Relaxed structures from a DFT study of the aqueous equilibrium [Ru(NH3)5(H2O)]³⁺ ⇌ [Ru(NH3)5(OH)]²⁺ + H⁺

They can include metastable forms and fragments. Learned potentials proposed many of the starting structures.

A dissolved species (17 H, 5 N, 1 O and 1 Ru atoms, charge +3, doublet), relaxed in B3LYP-D4 in a continuum of water:
24
pbc="F F F"
Ru -0.081 -0.028 0.021
N -0.356 -1.38 -1.585
H 0.111 -2.284 -1.459
H -1.352 -1.589 -1.714
H -0.028 -1.008 -2.482
N 0.98 -1.521 1.081
H 1.279 -2.313 0.503
H 1.827 -1.159 1.533
H 0.404 -1.913 1.835
N -1.148 1.463 -1.036
H -2.132 1.193 -1.14
H -1.15 2.382 -0.582
H -0.793 1.611 -1.988
N 1.691 0.644 -0.832
H 1.647 1.622 -1.14
H 1.988 0.088 -1.642
H 2.464 0.593 -0.158
N 0.19 1.329 1.625
H -0.476 1.142 2.383
H 0.064 2.312 1.365
H 1.123 1.26 2.046
O -1.872 -0.69 0.831
H -2.388 -0.135 1.441
H -1.992 -1.618 1.095

A dissolved species (17 H, 5 N, 1 O and 1 Ru atoms, charge +3, doublet), relaxed in B3LYP-D4 in a continuum of water:
24
pbc="F F F"
Ru 0.046 0.062 0.042
N 0.231 0.962 -1.866
H -0.578 1.527 -2.145
H 1.045 1.586 -1.899
H 0.374 0.274 -2.614
N -1.245 -1.371 -0.734
H -0.928 -2.332 -0.568
H -2.179 -1.298 -0.313
H -1.386 -1.274 -1.745
N -0.141 -0.838 1.949
H 0.419 -1.687 2.07
H 0.158 -0.189 2.684
H -1.108 -1.095 2.176
N -1.585 1.347 0.465
H -1.338 2.006 1.212
H -2.416 0.845 0.796
H -1.889 1.915 -0.331
N 1.68 -1.215 -0.38
H 1.767 -2.01 0.261
H 1.639 -1.611 -1.325
H 2.568 -0.704 -0.328
O 1.31 1.483 0.862
H 1.389 2.376 0.484
H 2.169 1.242 1.249

A dissolved species (17 H, 5 N, 1 O and 1 Ru atoms, charge +3, doublet), relaxed in B3LYP-D4 in a continuum of water:
24
pbc="F F F"
Ru 0.03 0.005 -0.081
N -1.977 -0.46 -0.57
H -2.215 -1.451 -0.461
H -2.182 -0.217 -1.546
H -2.654 0.062 -0.003
N -0.469 2.051 0.147
H -0.531 2.516 -0.765
H -1.381 2.19 0.596
H 0.207 2.586 0.701
N 2.039 0.469 0.401
H 2.193 1.448 0.66
H 2.407 -0.097 1.173
H 2.651 0.285 -0.401
N 0.537 -2.038 -0.314
H 0.97 -2.442 0.523
H 1.22 -2.154 -1.07
H -0.257 -2.641 -0.55
N -0.39 -0.316 1.929
H 0.324 0.066 2.559
H -0.504 -1.307 2.169
H -1.272 0.141 2.193
O 0.489 0.297 -2.082
H 0.77 1.164 -2.421
H -0.004 -0.156 -2.788

A dissolved species (17 H, 5 N, 1 O and 1 Ru atoms, charge +3, doublet), relaxed in B3LYP-D4 in a continuum of water:
24
pbc="F F F"
Ru -0.028 0.078 0.026
N 0.716 -1.834 -0.313
H 1.011 -2.268 0.57
H 1.541 -1.848 -0.922
H 0.026 -2.471 -0.725
N 1.286 0.863 -1.437
H 0.96 1.779 -1.768
H 1.346 0.269 -2.271
H 2.247 1.001 -1.11
N -1.345 -0.709 1.486
H -2.166 -1.185 1.098
H -0.891 -1.384 2.112
H -1.703 0.038 2.091
N -1.504 -0.242 -1.458
H -1.893 0.652 -1.78
H -2.3 -0.807 -1.148
H -1.129 -0.703 -2.294
N 1.447 0.409 1.508
H 1.153 1.158 2.145
H 2.363 0.686 1.14
H 1.612 -0.414 2.099
O -0.777 1.97 0.414
H -0.256 2.775 0.256
H -1.716 2.185 0.282

A dissolved species with 12 outer waters (41 H, 5 N, 13 O and 1 Ru atoms, charge +3, doublet), relaxed in B3LYP-D4 in a continuum of water:
60
pbc="F F F"
Ru -0.305 0.087 -0.328
N 0.353 0.827 -2.195
H -0.176 0.418 -2.975
H 0.274 1.85 -2.246
H 1.336 0.603 -2.368
N -1.908 -0.898 -1.214
H -1.897 -1.896 -0.951
H -2.814 -0.522 -0.917
H -1.856 -0.871 -2.242
N -1.078 -0.703 1.478
H -0.943 -1.712 1.566
H -0.642 -0.279 2.299
H -2.091 -0.524 1.538
N -1.538 1.79 0.018
H -1.502 2.084 1.002
H -2.523 1.629 -0.204
H -1.241 2.597 -0.537
N 0.978 -1.574 -0.666
H 0.944 -2.278 0.084
H 0.766 -2.078 -1.533
H 1.951 -1.265 -0.739
O 1.307 1.031 0.581
H 1.219 2.007 0.779
H 2.194 0.901 0.113
O 3.121 2.909 -2.353
H 3.072 2.711 -3.301
H 2.227 3.254 -2.116
O -0.256 -3.449 -2.818
H -0.751 -3.684 -1.997
H -0.058 -4.286 -3.261
O 0.928 3.596 1.185
H 1.678 4.04 1.608
H 0.282 3.387 1.907
O 0.615 3.782 -1.557
H 0.376 4.671 -1.859
H 0.682 3.844 -0.578
O -0.77 2.487 2.972
H -1.09 2.919 3.779
H -0.152 1.784 3.273
O -1.022 -1.122 -4.056
H -0.771 -2.019 -3.731
H -1.662 -1.271 -4.767
O -1.526 -3.729 -0.383
H -2.166 -4.434 -0.2
H -0.859 -3.773 0.342
O 0.933 -2.303 3.778
H 0.184 -2.395 4.387
H 1.022 -1.332 3.632
O 3.48 0.711 -0.807
H 4.324 0.8 -0.338
H 3.422 1.503 -1.406
O 1.188 0.455 3.338
H 1.918 0.785 3.884
H 1.466 0.599 2.408
O -3.968 -0.151 0.965
H -4.349 0.666 1.322
H -4.635 -0.83 1.152
O 0.543 -3.672 1.448
H 1.095 -4.468 1.489
H 0.673 -3.209 2.314

A dissolved species (16 H, 5 N, 1 O and 1 Ru atoms, charge +2, doublet), relaxed in B3LYP-D4 in a continuum of water:
23
pbc="F F F"
Ru -0.144 0.122 0.152
N -1.253 -1.687 0.282
H -2.12 -1.544 0.81
H -1.535 -2.05 -0.634
H -0.753 -2.449 0.75
N 1.116 -0.75 -1.353
H 2.026 -1.041 -0.983
H 1.313 -0.119 -2.136
H 0.703 -1.593 -1.763
N 0.984 1.917 -0.007
H 0.891 2.386 -0.913
H 1.989 1.785 0.145
H 0.673 2.591 0.701
N -1.422 0.849 -1.384
H -1.756 0.116 -2.018
H -0.993 1.565 -1.977
H -2.258 1.276 -0.974
N 1.145 -0.606 1.676
H 0.934 -0.166 2.577
H 1.081 -1.617 1.828
H 2.134 -0.409 1.49
O -1.301 0.992 1.476
H -1.453 0.434 2.256

A dissolved species (16 H, 5 N, 1 O and 1 Ru atoms, charge +2, doublet), relaxed in B3LYP-D4 in a continuum of water:
23
pbc="F F F"
Ru -0.225 -0.039 -0.101
N -0.635 -0.946 1.787
H -1.434 -0.514 2.261
H 0.147 -0.889 2.445
H -0.862 -1.941 1.704
N 1.781 0.414 0.521
H 2.334 0.907 -0.185
H 1.798 1 1.362
H 2.309 -0.43 0.765
N -0.804 1.85 0.676
H -1.786 2.032 0.448
H -0.724 1.922 1.695
H -0.267 2.63 0.284
N 0.119 0.851 -2.001
H 0.859 0.396 -2.544
H 0.375 1.842 -1.953
H -0.73 0.801 -2.574
N 0.504 -1.893 -0.837
H 1.271 -1.788 -1.509
H 0.838 -2.529 -0.106
H -0.246 -2.387 -1.331
O -2.041 -0.415 -0.734
H -2.582 -0.876 -0.074

A dissolved species (16 H, 5 N, 1 O and 1 Ru atoms, charge +2, doublet), relaxed in B3LYP-D4 in a continuum of water:
23
pbc="F F F"
Ru -0.219 -0.099 -0.035
N 1.795 0.512 0.393
H 2.113 1.3 -0.179
H 1.892 0.814 1.368
H 2.483 -0.236 0.266
N 0.492 -1.986 -0.708
H -0.259 -2.495 -1.184
H 1.261 -1.913 -1.382
H 0.827 -2.599 0.042
N -0.905 1.797 0.638
H -0.581 2.033 1.581
H -0.623 2.577 0.036
H -1.929 1.82 0.675
N -0.038 0.713 -1.991
H 0.775 0.352 -2.502
H -0.857 0.48 -2.561
H 0.044 1.734 -2.01
N -0.377 -0.906 1.926
H -1.346 -1.178 2.116
H 0.195 -1.742 2.08
H -0.116 -0.243 2.663
O -2.051 -0.705 -0.387
H -2.578 -0.031 -0.845

A dissolved species (16 H, 5 N, 1 O and 1 Ru atoms, charge +2, doublet), relaxed in B3LYP-D4 in a continuum of water:
23
pbc="F F F"
Ru 0.134 0.135 -0.161
N 0.689 -1.674 -1.123
H -0.103 -2.209 -1.491
H 1.296 -1.467 -1.922
H 1.218 -2.31 -0.517
N -0.782 -1.046 1.381
H -0.176 -1.217 2.189
H -1.635 -0.611 1.747
H -1.07 -1.968 1.039
N 1.984 0.141 0.885
H 2.383 -0.791 1.027
H 1.932 0.57 1.814
H 2.684 0.677 0.361
N -0.484 1.857 0.915
H -0.164 1.862 1.889
H -1.5 1.989 0.94
H -0.093 2.698 0.479
N -1.693 0.164 -1.262
H -1.578 -0.19 -2.217
H -2.434 -0.404 -0.838
H -2.082 1.107 -1.357
O 1.032 1.216 -1.527
H 0.441 1.471 -2.253

A dissolved species (16 H, 5 N, 1 O and 1 Ru atoms, charge +2, doublet), relaxed in B3LYP-D4 in a continuum of water:
23
pbc="F F F"
Ru -0.228 -0.011 -0.083
N -0.597 -0.917 1.805
H -1.6 -1.078 1.943
H -0.293 -0.339 2.595
H -0.142 -1.827 1.925
N 1.801 0.358 0.519
H 2.339 0.894 -0.168
H 1.835 0.905 1.386
H 2.334 -0.497 0.704
N -0.791 1.893 0.679
H -1.811 1.956 0.748
H -0.428 2.079 1.62
H -0.492 2.682 0.098
N 0.161 0.896 -1.966
H 1.005 0.538 -2.423
H 0.267 1.914 -1.926
H -0.614 0.712 -2.61
N 0.362 -1.91 -0.833
H 1.147 -1.855 -1.489
H 0.645 -2.572 -0.105
H -0.405 -2.356 -1.345
O -2.085 -0.29 -0.652
H -2.409 -1.176 -0.422

A dissolved species with 12 outer waters (40 H, 5 N, 13 O and 1 Ru atoms, charge +2, doublet), relaxed in B3LYP-D4 in a continuum of water:
59
pbc="F F F"
Ru -0.39 -0.251 0.035
N -0.837 -1.026 1.963
H -1.6 -0.51 2.422
H -0.037 -1.006 2.605
H -1.135 -2.003 1.918
N 1.607 0.121 0.622
H 2.178 0.595 -0.09
H 1.623 0.717 1.463
H 2.09 -0.746 0.878
N -0.878 1.749 0.59
H -1.843 1.984 0.345
H -0.788 1.931 1.593
H -0.27 2.422 0.108
N 0.06 0.525 -1.894
H 0.854 0.053 -2.334
H 0.294 1.522 -1.86
H -0.729 0.421 -2.538
N 0.176 -2.224 -0.505
H 0.685 -2.268 -1.399
H 0.786 -2.634 0.213
H -0.637 -2.838 -0.6
O -2.29 -0.606 -0.528
H -2.588 -1.481 -0.234
O 2.082 -2.775 1.769
H 2.895 -3.282 1.908
H 1.97 -2.234 2.584
O -0.877 -2.096 -4.441
H -1.544 -1.538 -3.964
H -1.272 -2.98 -4.487
O -3.095 0.676 3.051
H -3.814 0.492 3.673
H -3.528 0.865 2.178
O 3.127 0.03 -3.747
H 2.554 -0.766 -3.612
H 2.729 0.503 -4.493
O 3.244 1.525 -1.473
H 4.173 1.767 -1.345
H 3.215 1.004 -2.317
O 1.545 -2.141 -3.21
H 0.671 -2.144 -3.683
H 1.976 -2.97 -3.467
O 1.722 -1.084 3.913
H 1.23 -1.266 4.726
H 1.638 -0.11 3.755
O -4.004 1.128 0.534
H -3.436 0.446 0.075
H -4.919 0.91 0.306
O 1.192 3.277 -1.01
H 1.239 4.057 -1.581
H 2 2.748 -1.216
O -2.606 -0.444 -3.148
H -2.591 -0.532 -2.151
H -3.539 -0.423 -3.406
O 1.437 1.543 3.255
H 2.046 2.172 3.668
H 0.526 1.861 3.481
O -1.098 2.327 3.862
H -1.866 1.769 3.58
H -1.35 3.24 3.657
